Relaxed structures: amorphous SiO2/HfO2 with an oxide layer of 75% Ga and 25% Mg

Each slab has the added oxide between SiO2 below and HfO2 above. Learned potentials melted, quenched and relaxed it. DFT then relaxed only its middle, for up to 12 steps.

A slab (Ga6Hf24Mg2O107Si24), relaxed in r2SCAN:
163
Lattice="10.5 0 0 0 10.5 0 0 0 29" pbc="T T F"
O 0.8 4.905 5.509
O 2.121 7.28 5.493
O 3.674 9.359 5.798
O 4.831 1.484 5.903
O 0.813 2.128 5.855
O 10.127 7.461 5.864
O 3.021 3.514 5.97
Si 0.868 6.426 6.077
O 6.137 9.443 6.134
Si 1.425 3.586 6.258
O 0.05 10.174 6.267
Si 4.831 10.38 6.377
Si 3.241 7.932 6.465
O 5.405 4.219 6.643
O 4.287 6.705 6.65
Si 4.372 2.923 6.659
Si 9.913 8.779 6.818
O 6.742 6.724 6.886
Si 0.687 0.964 7.005
O 8.355 8.876 7.048
Si 6.857 8.357 7.13
Si 5.452 5.758 7.256
O 2.126 0.716 7.747
O 1.055 6.288 7.696
O 1.073 3.748 7.833
O 2.691 8.242 7.983
O 4.603 10.493 7.969
O 10.264 1.556 8.228
O 4.023 2.496 8.202
O 0.096 8.623 8.28
Si 3.498 0.993 8.6
Si 1.317 7.613 8.586
O 6.269 8.581 8.616
O 5.309 5.519 8.863
Si 0.381 2.865 8.987
O 9.562 3.341 9.776
O 7.298 4.321 9.948
O 8.778 8.12 9.982
Si 7.153 8.353 10.014
O 3.189 0.592 10.124
O 0.962 7.305 10.138
O 1.516 2.889 10.176
Si 6.181 5.442 10.193
O 6.641 6.937 10.596
Si 8.245 3.245 10.693
O 7.582 1.758 10.872
Si 10.008 7.521 10.887
O 6.92 9.666 10.946
O 5.235 4.885 11.345
O 9.55 6.101 11.499
O 3.799 7.223 11.627
Si 2.7 0.663 11.666
Si 2.002 3.394 11.656
Si 7.416 0.444 11.831
O 2.762 4.805 11.767
O 1.153 0.22 11.958
Si 4.067 5.704 12.087
O 10.287 8.506 12.126
O 2.956 2.175 12.175
O 8.547 3.773 12.185
O 8.918 0.165 12.495
O 3.707 10.21 12.52
O 0.759 3.518 12.658
Si 8.828 5.287 12.693
Si 10.42 9.982 12.75
Ga 3.69 8.359 13.017
O 7.411 5.969 13.07
O 6.522 0.556 13.183
O 4.707 5.896 13.605
O 6.182 3.833 14.033
O 9.781 5.196 14.003
Ga 4.764 0.208 14.084
Si 0.581 4.184 14.133
Si 6.229 5.423 14.066
O 2.248 8.048 14.057
O 5.135 8.794 14.146
O 10.427 9.967 14.363
O 1.87 4.986 14.631
Mg 8.307 10.343 14.567
O 0.195 2.988 15.134
Ga 2.34 6.622 15.199
Ga 6.502 2.614 15.292
O 3.242 10.452 15.319
O 5.066 1.505 15.395
O 6.626 6.209 15.468
Mg 1.55 9.354 15.47
O 7.992 1.477 15.557
Hf 5.754 8.095 15.926
Ga 9.221 2.915 16.108
O 3.932 6.788 16.136
O 7.25 9.455 16.063
O 7.584 3.783 16.32
O 1.192 7.341 16.483
Hf 4.001 0.626 17.076
O 4.963 9.324 17.377
O 9.605 4.407 17.484
Hf 7.476 5.472 17.473
Hf 7.717 0.524 17.634
O 9.484 1.741 17.564
O 5.549 4.391 17.598
O 1.935 10.171 17.558
O 2.234 4.971 17.721
O 8.983 6.87 17.688
O 5.826 1.424 17.806
Hf 0.399 6.059 17.815
O 5.963 6.96 17.762
O 9.408 9.791 17.786
Hf 4.116 5.816 17.887
Ga 0.357 0.521 18.242
O 3.432 2.206 18.276
Hf 5.832 3.065 19.072
O 3.747 7.361 19.128
O 0.688 2.145 19.214
O 7.673 2.075 19.231
Hf 9.376 3.218 19.165
Hf 2.23 3.487 19.165
O 0.575 7.462 19.202
Hf 9.075 8.339 19.186
Hf 5.7 8.466 19.221
Hf 2.26 8.82 19.195
O 7.297 9.881 19.334
O 7.494 4.562 19.36
O 0.433 4.704 19.636
O 4.034 4.5 19.651
O 7.399 7.441 19.708
O 0.536 9.93 19.749
O 3.938 9.917 19.669
O 2.223 3.505 21.265
O 5.72 3.507 21.267
O 9.222 3.502 21.269
O 2.222 8.753 21.281
O 5.721 8.755 21.281
O 9.221 8.751 21.28
O 2.223 0.779 21.468
O 5.725 0.78 21.471
O 9.223 0.774 21.473
O 2.222 6.032 21.466
O 5.727 6.031 21.471
O 9.224 6.029 21.467
Hf 0.473 4.917 21.751
Hf 3.973 4.92 21.751
Hf 7.475 4.917 21.754
Hf 0.474 10.165 21.765
Hf 3.973 10.167 21.765
Hf 7.472 10.165 21.767
Hf 2.224 2.256 22.85
Hf 5.723 2.255 22.852
Hf 9.224 2.251 22.853
Hf 2.223 7.498 22.86
Hf 5.725 7.5 22.862
Hf 9.225 7.498 22.86
O 0.476 3.546 23.222
O 3.969 3.547 23.222
O 7.469 3.544 23.224
O 0.473 8.793 23.236
O 3.972 8.793 23.236
O 7.468 8.791 23.238
O 0.474 1.107 23.283
O 3.973 1.108 23.281
O 7.473 1.106 23.286
O 0.472 6.351 23.282
O 3.973 6.353 23.28
O 7.478 6.351 23.285

A slab (Ga6Hf24Mg2O107Si24), relaxed in r2SCAN:
163
Lattice="10.5 0 0 0 10.5 0 0 0 28" pbc="T T F"
O 8.537 1.519 5.02
O 7.318 6.586 5.122
O 7.627 9.33 5.056
O 8.149 4.062 5.295
O 9.685 7.836 5.252
O 0.241 3.421 5.362
O 1.026 5.926 5.526
Si 9.214 2.897 5.679
O 5.529 4.662 5.667
Si 8.112 7.9 5.686
Si 7.677 0.293 5.75
O 2.837 4.144 5.914
Si 7.079 5.138 5.856
Si 0.442 7.311 6.104
O 6.146 0.677 6.184
Si 1.261 4.443 6.163
O 1.574 8.473 6.37
Si 4.309 4.074 6.592
O 4.557 2.524 6.904
O 8.451 0.153 7.168
O 9.367 2.627 7.277
O 7.882 7.853 7.307
O 7.405 5.312 7.448
Si 5.653 1.527 7.503
O 10.353 6.924 7.555
O 3.285 7.091 7.668
O 0.984 4.418 7.783
Si 2.449 8.462 7.754
Si 8.473 1.536 8.037
O 4.376 4.827 8.027
O 7.002 2.208 8.106
O 3.362 9.729 8.102
Si 7.291 6.694 8.296
O 5.745 7.101 8.444
Si 4.351 6.326 8.603
O 5.14 0.783 8.829
Si 0.071 7.535 9.035
O 1.459 8.357 9.042
O 9.459 8.706 9.333
Si 0.69 4.617 9.364
Si 3.999 10.328 9.43
O 9.341 1.073 9.457
O 7.926 6.551 9.792
O 10.019 3.581 9.86
O 0.239 6.136 9.858
O 2.033 4.174 10.08
O 3.99 6.281 10.16
Si 9.019 9.997 10.195
O 2.898 0.624 10.261
O 4.578 9.124 10.297
O 7.462 10.153 10.549
Si 9.992 2.271 10.793
Ga 3.068 5.118 11.15
O 0.962 1.861 11.318
Si 7.661 6.889 11.383
O 6.191 7.511 11.505
O 10.018 10.02 11.462
Si 2.481 1.37 11.624
Si 4.893 8.425 11.708
O 3.549 2.603 11.78
O 8.859 2.175 11.865
O 8.767 7.871 12.023
Ga 6.823 0.255 12.189
O 5.44 4.311 12.22
O 7.671 5.591 12.349
O 3.652 7.811 12.483
O 5.362 9.671 12.706
O 6.008 1.804 12.766
Si 4.789 2.914 12.774
Si 9.405 9.181 12.771
O 2.705 0.423 12.935
O 2.739 5.151 12.861
Si 6.477 5.022 13.279
O 8.213 10.208 13.279
Mg 9.078 1.548 13.666
Ga 3.523 6.497 13.716
O 10.484 8.971 13.881
O 5.564 6.239 14.022
Ga 4.116 10.232 14.075
O 0.388 1.532 14.25
O 4.432 3.092 14.328
Mg 1.378 10.199 14.31
O 6.967 4.102 14.497
O 2.978 9.045 14.937
O 5.227 0.573 15.186
O 7.993 1.589 15.263
Hf 6.062 2.315 15.313
O 3.08 6.384 15.462
Si 1.107 2.121 15.557
O 1.69 3.621 15.592
Ga 5.887 6.315 15.829
O 2.248 0.981 15.857
O 7.562 6.63 16.548
Hf 2.952 4.686 16.722
O 0.08 1.916 16.825
Hf 3.14 8.188 16.767
O 5.091 5.033 16.91
O 5.098 7.67 16.872
Hf 8.491 1.272 17.131
O 9.635 9.936 17.142
O 6.576 2.329 17.306
O 3.834 2.86 17.333
Ga 3.115 1.156 17.518
O 9.867 6.66 17.451
O 3.918 10.001 17.479
O 8.918 3.3 17.579
Hf 8.37 8.354 17.662
O 7.199 10.166 17.675
Hf 8.435 5.139 17.782
O 2.733 6.443 17.881
O 1.501 8.543 18.094
O 1.427 4.464 18.167
O 1.67 1.242 18.747
Hf 0.22 2.942 18.686
Hf 5.377 3.196 18.682
Hf 0.845 6.485 18.742
Hf 5.327 6.477 18.705
Hf 5.501 9.793 18.73
Hf 0.392 10.085 18.746
O 6.817 4.917 18.859
O 6.848 7.962 18.888
O 9.505 1.229 19.195
O 4.72 1.251 19.206
O 4.243 4.784 19.3
O 9.763 4.878 19.312
O 4.304 8.197 19.286
O 9.617 8.414 19.278
O 0.311 3.012 20.888
O 5.559 3.017 20.867
O 0.31 6.517 20.89
O 5.557 6.521 20.869
O 0.311 10.019 20.889
O 5.556 10.028 20.865
O 3.03 3.019 21.071
O 8.284 3.014 21.075
O 3.027 6.521 21.067
O 8.284 6.518 21.078
O 3.027 10.02 21.069
O 8.284 10.017 21.073
Hf 4.147 1.27 21.35
Hf 4.144 8.272 21.348
Hf 9.402 1.266 21.37
Hf 4.146 4.77 21.351
Hf 9.399 4.766 21.372
Hf 9.4 8.268 21.372
Hf 1.566 3.016 22.47
Hf 6.807 3.015 22.456
Hf 1.566 6.518 22.47
Hf 6.807 6.519 22.457
Hf 1.566 10.018 22.47
Hf 6.807 10.019 22.454
O 0.271 1.27 22.847
O 5.515 1.274 22.826
O 0.269 4.767 22.846
O 5.514 4.772 22.824
O 0.27 8.269 22.847
O 5.514 8.277 22.819
O 2.715 1.267 22.887
O 7.957 1.265 22.889
O 2.713 4.77 22.885
O 7.953 4.765 22.888
O 2.714 8.268 22.886
O 7.954 8.269 22.89

A slab (Ga6Hf24Mg2O107Si24), relaxed in r2SCAN:
163
Lattice="10.5 0 0 0 10.5 0 0 0 28" pbc="T T F"
O 0.289 7.352 5.086
O 8.168 8.371 5.084
O 7.539 0.433 5.244
O 5.524 9.154 5.215
O 8.546 5.795 5.293
O 2.95 8.216 5.29
O 7.878 3.098 5.62
Si 9.219 7.242 5.619
Si 7.068 9.426 5.686
O 3.415 0.221 5.946
Si 4.06 9.236 5.945
O 9.895 1.526 6.013
O 10.325 4.081 5.991
Si 1.636 7.568 6.012
Si 8.265 1.59 6.121
O 1.94 2.366 6.139
Si 8.732 4.411 6.112
Si 0.412 2.685 6.556
O 2.099 6.208 6.785
Si 2.875 1.327 6.99
O 9.375 7.399 7.236
O 1.203 8.597 7.202
O 7.112 9.356 7.318
O 4.313 8.902 7.496
O 4.19 2.051 7.636
O 7.849 1.303 7.7
O 8.316 4.594 7.656
O 9.588 9.929 7.949
Si 10.303 8.498 7.999
O 1.874 0.763 8.18
O 0.317 2.795 8.184
O 5.764 4.244 8.185
O 3.12 4.274 8.21
Si 2.657 5.803 8.259
Si 8.041 10.284 8.285
Si 4.426 3.384 8.538
O 3.954 6.67 8.715
Si 7.21 4.481 8.822
Si 4.344 8.221 8.95
Si 0.976 1.7 9.206
O 1.516 5.91 9.403
O 0.073 8.088 9.531
O 7.161 5.87 9.65
O 5.76 8.461 9.709
O 7.629 10.238 9.811
O 7.358 3.368 10.018
O 3.22 8.828 9.97
O 4.737 2.932 10.061
O 10.452 0.892 10.218
O 1.938 2.557 10.187
Si 0.461 6.727 10.3
O 9.632 5.805 10.521
Si 6.972 9.016 10.644
Si 8.137 6.336 10.837
O 8.127 7.927 10.83
Si 6.08 2.962 10.954
Si 3.694 9.057 11.508
O 4.372 0.025 11.578
O 6.424 1.605 11.697
Si 1.978 2.668 11.802
O 1.006 7.032 11.804
Si 10.264 0.914 11.874
O 4.607 7.821 12.076
O 6.686 9.582 12.124
O 5.848 4.032 12.187
O 0.876 3.862 12.287
O 7.689 5.878 12.324
Si 5.72 0.356 12.407
O 1.274 1.328 12.405
O 9.31 2.131 12.362
O 3.379 2.882 12.418
O 2.604 8.998 12.682
O 9.899 10.095 12.731
Ga 1.256 5.566 12.868
Si 6.803 4.871 13.212
Mg 0.859 8.923 13.389
O 2.931 5.595 13.549
Hf 9.745 3.455 13.728
Mg 4.123 4.008 13.659
Hf 3.615 7.443 13.774
O 5.468 0.561 13.973
O 10.276 5.481 13.974
O 7.811 3.956 14.076
O 5.612 5.479 14.158
O 10.003 8.409 14.83
O 1.058 0.041 14.944
O 2.017 7.937 14.879
Ga 9.611 10.292 14.901
O 0.63 2.872 15.048
O 8.321 1.044 15.128
O 3.601 2.641 15.233
Ga 2.012 1.588 15.254
Ga 6.534 0.826 15.377
O 4.809 7.769 15.353
Hf 9.572 6.551 15.565
O 7.708 6.817 15.741
Ga 5.998 6.375 15.843
O 9.36 4.538 16.367
Hf 1.162 8.768 16.471
O 6.195 2.255 16.603
O 5.889 10.165 16.729
O 2.549 4.682 16.822
O 5.801 4.727 16.792
O 9.876 9.923 16.834
O 2.863 10.057 16.77
Hf 4.209 3.38 16.994
Hf 0.6 3.683 17.05
O 0.402 6.915 17.031
O 1.945 2.071 17.218
Hf 4.479 8.722 17.158
Hf 7.833 3.429 17.307
O 9.741 2.358 17.625
O 2.739 7.739 17.737
O 5.63 7.199 17.759
Hf 9.374 0.505 18.428
O 4.3 1.971 18.425
Hf 2.351 5.909 18.404
Hf 2.636 0.644 18.458
Hf 6.085 0.788 18.454
O 7.667 1.963 18.671
Ga 5.918 5.656 18.655
O 0.849 4.623 18.843
O 7.495 4.67 18.81
O 4.161 4.859 18.86
O 4.347 9.91 18.918
O 7.689 9.975 18.915
O 0.827 10.242 18.893
O 2.49 0.673 20.569
O 5.986 0.67 20.567
O 9.489 0.668 20.567
O 2.482 5.922 20.563
O 5.989 5.919 20.565
O 9.491 5.919 20.565
O 2.488 3.395 20.758
O 5.989 3.394 20.759
O 9.489 3.39 20.754
O 2.489 8.647 20.759
O 5.989 8.643 20.757
O 9.489 8.643 20.756
Hf 0.738 4.513 21.047
Hf 4.238 4.511 21.046
Hf 7.74 4.51 21.047
Hf 7.739 9.761 21.049
Hf 0.74 9.763 21.05
Hf 4.239 9.764 21.051
Hf 9.489 1.926 22.149
Hf 2.487 7.176 22.147
Hf 5.988 7.176 22.147
Hf 9.489 7.175 22.148
Hf 2.488 1.928 22.151
Hf 5.988 1.926 22.15
O 0.739 0.635 22.522
O 4.239 0.636 22.524
O 7.738 0.634 22.519
O 0.738 5.884 22.521
O 4.234 5.886 22.514
O 7.74 5.884 22.517
O 0.736 3.077 22.576
O 4.238 3.078 22.576
O 7.74 3.077 22.577
O 0.737 8.327 22.577
O 4.239 8.326 22.576
O 7.738 8.325 22.576

A slab (Ga6Hf24Mg2O107Si24), relaxed in r2SCAN:
163
Lattice="10.5 0 0 0 10.5 0 0 0 28" pbc="T T F"
O 8.62 4.161 5.083
O 0.747 5.16 5.241
O 5.714 4.137 5.275
O 2.702 7.331 5.368
O 5.277 7.773 5.554
O 3.892 2.138 5.703
O 7.341 6.293 5.692
Si 7.195 4.681 5.753
Si 10.064 4.243 5.902
O 3.81 9.864 5.88
O 3.202 4.806 5.991
Si 2.022 5.938 5.957
Si 4.367 3.67 6.125
Si 3.845 8.242 6.122
O 0.061 2.708 6.251
O 7.486 8.92 6.34
Si 6.628 7.547 6.408
O 9.301 0.423 6.521
Si 3.911 0.792 6.661
Si 8.727 9.537 7.172
O 7.202 4.192 7.291
O 1.394 6.51 7.34
O 9.757 8.275 7.254
Si 9.943 1.676 7.376
O 9.688 4.899 7.354
O 2.667 0.768 7.671
O 5.21 1.019 7.657
O 4.679 3.568 7.715
O 3.847 7.892 7.726
O 6.277 7.185 7.975
Si 0.535 7.675 8.06
Si 8.517 4.153 8.211
O 8.979 2.593 8.327
O 1.433 8.998 8.304
O 0.371 0.977 8.507
Si 5.148 2.332 8.643
O 8.257 10.079 8.622
Si 1.675 0.043 8.708
Si 4.896 7.31 8.833
O 6.517 2.752 9.424
O 4.351 5.879 9.376
O 8.436 5.112 9.481
O 10.405 7.013 9.469
O 4.103 1.905 9.792
O 5.001 8.235 10.158
Si 8.508 10.134 10.249
O 1.975 0.174 10.287
Si 9.605 5.889 10.329
O 7.947 1.048 10.83
O 10.043 10.039 10.752
Si 7.089 2.371 10.91
Si 4.503 5.423 10.918
O 7.724 8.924 10.919
O 0.035 4.819 11.053
O 3.807 4.016 11.209
O 6.079 5.352 11.229
Si 4.227 2.419 11.302
Si 0.801 0.328 11.436
O 7.983 3.583 11.569
O 8.509 6.379 11.563
Si 4.641 8.112 11.747
O 0.402 1.83 11.818
O 5.76 2.241 11.831
O 3.823 6.607 11.861
Si 7.465 5.098 11.994
O 3.767 9.398 12.152
Ga 10.434 3.498 12.327
O 3.245 1.772 12.366
Ga 7.655 8.087 12.485
O 1.29 9.941 12.737
O 5.864 7.925 12.761
O 1.45 4.235 13.289
Si 2.693 9.48 13.404
Ga 2.888 3.095 13.508
O 7.392 5.278 13.548
Mg 2.931 6.079 13.786
O 4.187 4.339 13.933
O 9.58 3.448 14.043
O 2.965 8.037 14.123
O 8.252 8.541 14.107
O 3.116 10.454 14.659
Ga 8.204 4.506 14.992
O 9.042 0.37 15.179
O 2.352 2.585 15.178
Si 7.979 9.653 15.231
Hf 0.697 3.986 15.261
Mg 4.515 8.944 15.325
O 6.37 10.034 15.447
Ga 4.858 3.832 15.513
O 2.095 5.541 15.453
O 9.752 5.564 15.456
O 6.436 4.688 15.832
Hf 2.47 0.948 16.386
O 4.708 2.22 16.482
O 0.52 2.089 16.654
O 4.786 7.511 16.707
O 8.358 9.196 16.807
O 8.505 3.884 16.907
O 1.019 10.031 16.997
Hf 9.644 0.559 17.119
O 4.159 4.747 17.095
O 4.1 10.099 17.055
Hf 5.911 0.663 17.225
O 7.763 1.379 17.253
O 0.865 4.617 17.317
Ga 2.499 5.682 17.252
O 7.784 6.662 17.284
Hf 9.515 5.639 17.442
Hf 5.922 5.981 17.419
O 2.458 7.315 18.107
O 2.646 2.003 18.229
O 9.919 7.313 18.495
Hf 4.327 8.559 18.477
Hf 7.884 2.94 18.582
Hf 0.858 3.052 18.604
Hf 4.303 3.227 18.568
Hf 7.927 8.293 18.562
Hf 0.957 8.698 18.572
O 9.677 1.917 18.811
O 5.912 1.998 18.808
O 6.169 9.773 18.767
O 6.129 4.519 18.911
O 6.008 7.315 18.956
O 9.601 9.777 18.971
O 2.627 4.472 19.079
O 9.544 4.456 19.112
O 2.654 9.654 19.148
O 0.865 3.345 20.678
O 7.872 3.345 20.678
O 4.364 3.35 20.676
O 0.868 8.594 20.686
O 4.367 8.598 20.683
O 7.876 8.593 20.687
O 0.864 0.622 20.881
O 4.366 0.624 20.875
O 7.868 0.62 20.88
O 0.867 5.872 20.879
O 4.368 5.876 20.871
O 7.869 5.873 20.875
Hf 2.617 4.762 21.159
Hf 6.117 4.763 21.159
Hf 9.618 4.76 21.164
Hf 2.614 10.01 21.168
Hf 6.116 10.011 21.168
Hf 9.618 10.008 21.172
Hf 0.865 2.099 22.266
Hf 4.365 2.1 22.26
Hf 7.866 2.097 22.264
Hf 0.868 7.345 22.27
Hf 4.369 7.346 22.265
Hf 7.871 7.344 22.269
O 2.615 3.395 22.634
O 6.114 3.393 22.63
O 9.615 3.393 22.639
O 2.616 8.642 22.642
O 6.119 8.642 22.639
O 9.621 8.64 22.648
O 2.616 0.954 22.69
O 6.114 0.953 22.688
O 9.614 0.951 22.694
O 2.621 6.199 22.687
O 6.118 6.2 22.686
O 9.617 6.198 22.692

A slab (Ga6Hf24Mg2O107Si24), relaxed in r2SCAN:
163
Lattice="10.5 0 0 0 10.5 0 0 0 28" pbc="T T F"
O 6.755 5.609 5.24
O 3.919 6.022 5.231
O 9.316 6.219 5.248
O 10.026 8.776 5.247
O 8.464 3.611 5.415
O 1.366 6.71 5.413
O 8.96 0.891 5.629
Si 8.218 5.173 5.814
Si 10.4 7.28 5.815
O 2.693 2.35 5.927
Si 5.292 5.45 5.914
O 5.055 3.831 5.981
O 0.951 0.298 6.095
Si 9.948 10.167 6.097
Si 8.991 2.382 6.334
Si 2.692 6.386 6.265
O 4.995 1.237 6.622
Si 4.161 2.634 6.599
O 0.071 2.704 6.606
Si 1.38 1.749 6.693
O 3.12 7.67 7.159
O 5.299 9.043 7.233
O 5.401 6.365 7.281
O 2.547 5.173 7.358
O 8.339 5.241 7.433
O 10.437 7.407 7.446
O 9.418 9.768 7.595
Si 5.199 0.071 7.748
O 8.08 2.36 7.688
Si 4.609 7.704 7.816
O 3.86 3.095 8.121
O 1.715 1.569 8.256
Si 9.597 8.398 8.445
O 6.625 0.3 8.456
O 3.906 0.121 8.726
Si 3.162 4.442 8.686
O 8.208 7.57 8.714
Si 7.5 1.561 8.93
Si 8.342 5.941 8.874
Si 2.62 0.827 9.407
O 4.666 7.834 9.412
O 1.774 4.346 9.585
O 6.998 5.42 9.562
O 9.673 5.38 9.649
O 4.35 4.96 9.68
O 8.83 1.253 9.765
O 6.515 2.461 9.872
O 10.155 8.773 9.874
O 1.809 10.127 10.116
Si 0.419 4.662 10.458
Si 5.727 5.216 10.474
O 3.048 1.854 10.575
Si 0.514 9.633 10.944
O 10.307 3.201 11.042
Si 4.496 7.756 11.025
Si 9.421 1.798 11.174
O 2.972 7.281 11.248
O 5.465 6.474 11.438
O 10.264 0.448 11.55
Si 6.503 2.609 11.492
O 0.832 5.765 11.599
O 6.3 4.243 11.711
O 5.078 8.928 11.933
O 7.989 2.119 12.01
Si 3.462 2.001 12.147
O 5.139 2.05 12.124
O 0.835 8.506 12.056
Si 1.64 7.089 12.156
O 2.614 3.27 12.75
O 3.131 0.724 13.065
Mg 6.553 5.781 13.203
O 7.459 7.512 13.18
Ga 5.773 8.443 13.595
O 2.047 6.915 13.706
O 0.014 1.59 13.806
Ga 1.089 3.034 13.822
O 5.061 6.657 14.14
O 10.199 4.227 14.211
Ga 8.402 8.152 14.578
O 4.162 9.048 14.568
O 9.636 9.42 14.584
O 7.613 5.13 14.724
Hf 3.65 0.431 14.935
O 8.096 2.517 14.896
O 6.85 9.303 14.93
Hf 9.32 0.768 15.033
O 4.807 2.247 15.025
Si 8.795 4.005 14.964
Hf 3.435 7.159 15.051
O 2.142 2.478 15.311
Ga 3.665 3.528 15.613
O 3.139 5.267 15.874
O 2.042 10.402 15.98
Mg 6.514 2.169 16.121
O 8.419 7.482 16.384
O 5.181 0.211 16.643
O 8.898 4.307 16.583
O 7.81 0.604 16.775
O 10.322 1.019 16.758
O 5.958 4.092 16.859
Hf 7.272 5.725 16.862
O 5.885 7.34 16.933
O 0.834 7.31 16.965
Hf 6.821 9.304 16.963
O 3.294 8.063 17.096
Hf 1.616 1.87 17.26
O 0.981 3.926 17.293
Ga 1.761 9.134 17.348
O 3.539 2.715 17.516
Ga 1.735 5.639 17.464
O 2.613 0.336 18.313
Hf 9.711 7.525 18.272
Hf 9.747 4.006 18.441
O 8.373 9.199 18.394
Hf 4.51 0.638 18.473
Hf 9.224 0.695 18.46
Hf 4.75 4.052 18.479
O 3.337 5.644 18.463
O 8.492 5.834 18.462
Hf 4.571 7.327 18.466
O 8.455 2.459 18.657
O 0.493 9.222 18.763
O 5.51 9.285 18.82
O 5.852 5.755 18.937
O 0.474 2.137 18.963
O 5.629 2.248 18.982
O 0.473 5.803 18.973
O 4.547 0.509 20.584
O 9.797 0.514 20.581
O 4.551 4.01 20.584
O 9.801 4.015 20.583
O 4.553 7.515 20.587
O 9.804 7.507 20.585
O 1.822 0.509 20.777
O 7.072 0.51 20.781
O 1.826 4.01 20.779
O 7.076 4.011 20.778
O 1.831 7.509 20.778
O 7.078 7.508 20.78
Hf 0.708 2.26 21.065
Hf 5.958 2.261 21.068
Hf 0.71 5.76 21.068
Hf 5.962 5.759 21.069
Hf 0.711 9.258 21.064
Hf 5.959 9.258 21.069
Hf 3.293 0.508 22.166
Hf 8.543 0.51 22.166
Hf 3.293 4.007 22.168
Hf 8.545 4.01 22.167
Hf 3.297 7.508 22.169
Hf 8.547 7.509 22.168
O 4.585 2.259 22.536
O 9.835 2.262 22.534
O 4.588 5.757 22.537
O 9.839 5.759 22.54
O 4.588 9.26 22.542
O 9.837 9.262 22.532
O 2.144 2.257 22.594
O 7.395 2.261 22.595
O 2.147 5.76 22.598
O 7.398 5.759 22.597
O 2.146 9.257 22.593
O 7.397 9.258 22.595

A slab (Ga6Hf24Mg2O107Si24), relaxed in r2SCAN:
163
Lattice="10.5 0 0 0 10.5 0 0 0 29" pbc="T T F"
O 10.09 9.16 5.488
O 9.346 1.275 5.572
O 10.116 6.56 5.558
O 9.196 4.045 5.704
O 2.081 8.043 5.798
Si 0.441 7.893 6.07
O 7.469 5.895 6.238
Si 9.087 5.543 6.349
Si 9.2 10.285 6.264
O 4.703 9.292 6.388
O 7.614 9.796 6.361
Si 9.341 2.633 6.493
O 4.55 5.86 6.545
O 5.853 1.203 6.554
Si 3.198 8.731 6.87
Si 6.062 10.117 6.9
O 5.995 3.833 7.016
Si 6.083 5.442 7.012
O 0.166 2.857 7.395
Si 6.465 2.39 7.498
O 8.076 2.392 7.473
O 2.293 9.936 7.464
Si 3.392 6.002 7.746
O 0.282 7.858 7.711
O 10.027 10.475 7.669
O 1.754 5.787 7.813
O 9.614 5.577 7.926
O 3.493 7.612 8.023
Si 1.002 10.329 8.364
O 6.267 6.156 8.455
Si 0.398 6.431 8.522
O 6.15 9.936 8.516
O 3.85 4.76 8.716
O 1.461 1.271 8.945
Si 0.568 2.601 8.937
O 6.029 2.026 9.015
Si 6.503 0.543 9.634
O 1.222 3.87 9.714
O 0.947 9.393 9.682
O 8.088 0.487 9.868
O 9.819 2.317 9.954
O 0.353 6.352 10.099
Si 6.219 6.473 10.051
Si 3.882 4.711 10.327
O 5.651 7.959 10.404
Si 1.144 5.101 10.789
O 5.225 5.444 10.767
Si 9.092 1.237 10.892
O 2.672 5.579 10.947
O 7.576 6.266 10.934
O 3.906 3.23 10.964
O 5.898 10.483 11.044
Si 0.98 9.743 11.249
O 10.114 0.122 11.577
Si 5.899 8.965 11.665
O 2.247 0.093 11.752
O 0.874 8.375 12.086
O 8.382 1.707 12.232
O 0.493 4.802 12.209
O 7.293 8.386 12.361
Si 4.425 3.084 12.496
Si 7.641 6.782 12.49
O 5.976 3.599 12.655
O 4.775 8.949 12.843
O 4.607 1.547 12.911
O 8.991 6.217 13.12
Mg 6.774 1.864 13.28
O 3.44 3.968 13.435
Hf 3.345 10.47 13.402
Ga 9.128 0.175 13.645
Si 10.403 5.532 13.554
O 6.507 6.249 13.589
Si 0.8 8.355 13.734
O 7.316 0.15 14.028
O 0.767 6.772 14.128
O 9.923 9.104 14.133
Ga 6.436 4.497 14.194
O 2.151 9.073 14.286
Mg 5.048 7.584 14.371
O 9.951 1.443 14.602
O 10.312 4.331 14.606
O 2.314 1.377 14.713
O 3.656 6.347 14.719
Si 3.567 4.79 14.869
O 4.524 0.069 15.147
O 7.064 3.005 15.109
Hf 0.77 2.645 15.161
O 5.055 4.313 15.452
Ga 6.347 10.35 15.484
O 2.426 4.072 15.793
O 6.097 8.534 15.851
Ga 3.166 0.685 16.257
O 6.723 1.037 16.913
Hf 6.032 3.047 16.91
O 3.984 2.086 17.223
O 0.674 2.423 17.208
O 1.63 10.482 17.262
O 7.774 4.102 17.641
O 0.618 4.826 17.734
O 4.089 7.489 17.66
O 4.159 10.02 17.722
Hf 2.475 3.64 17.849
O 4.305 4.524 17.795
O 0.573 7.941 17.822
Hf 5.798 8.653 17.808
O 7.823 9.393 17.826
Ga 9.64 3.549 18.028
Hf 2.466 8.672 18.075
Ga 9.397 8.596 18.305
O 9.307 1.851 18.777
O 6.26 6.995 18.777
Hf 7.6 0.695 18.913
Hf 0.783 0.87 18.921
O 6.012 2.042 19.019
Hf 4.265 5.986 19.111
O 9.136 6.968 19.063
Hf 4.287 0.993 19.15
O 2.421 2.042 19.232
Hf 7.629 5.548 19.168
Hf 0.628 6.198 19.157
O 2.411 7.188 19.439
O 5.911 9.978 19.546
O 9.691 9.976 19.514
O 9.475 4.575 19.641
O 2.449 4.754 19.566
O 2.368 9.963 19.633
O 5.903 4.719 19.713
O 0.696 0.629 21.242
O 4.207 0.624 21.246
O 7.707 0.628 21.244
O 0.691 5.877 21.239
O 4.207 5.874 21.241
O 7.695 5.879 21.242
O 4.199 3.348 21.43
O 0.696 3.353 21.433
O 7.697 3.352 21.435
O 0.702 8.603 21.428
O 4.204 8.601 21.434
O 7.703 8.602 21.439
Hf 2.448 4.467 21.72
Hf 5.948 4.471 21.725
Hf 9.445 4.471 21.723
Hf 2.453 9.719 21.725
Hf 5.955 9.719 21.728
Hf 9.452 9.723 21.726
Hf 0.697 1.886 22.824
Hf 4.2 1.886 22.825
Hf 7.699 1.886 22.825
Hf 0.699 7.137 22.819
Hf 4.201 7.133 22.822
Hf 7.701 7.134 22.826
O 2.449 0.595 23.193
O 5.956 0.596 23.197
O 9.452 0.595 23.199
O 2.449 5.844 23.184
O 5.95 5.844 23.198
O 9.446 5.845 23.195
O 2.448 3.035 23.25
O 5.945 3.037 23.254
O 9.447 3.038 23.252
O 2.449 8.284 23.25
O 5.949 8.285 23.256
O 9.455 8.287 23.252
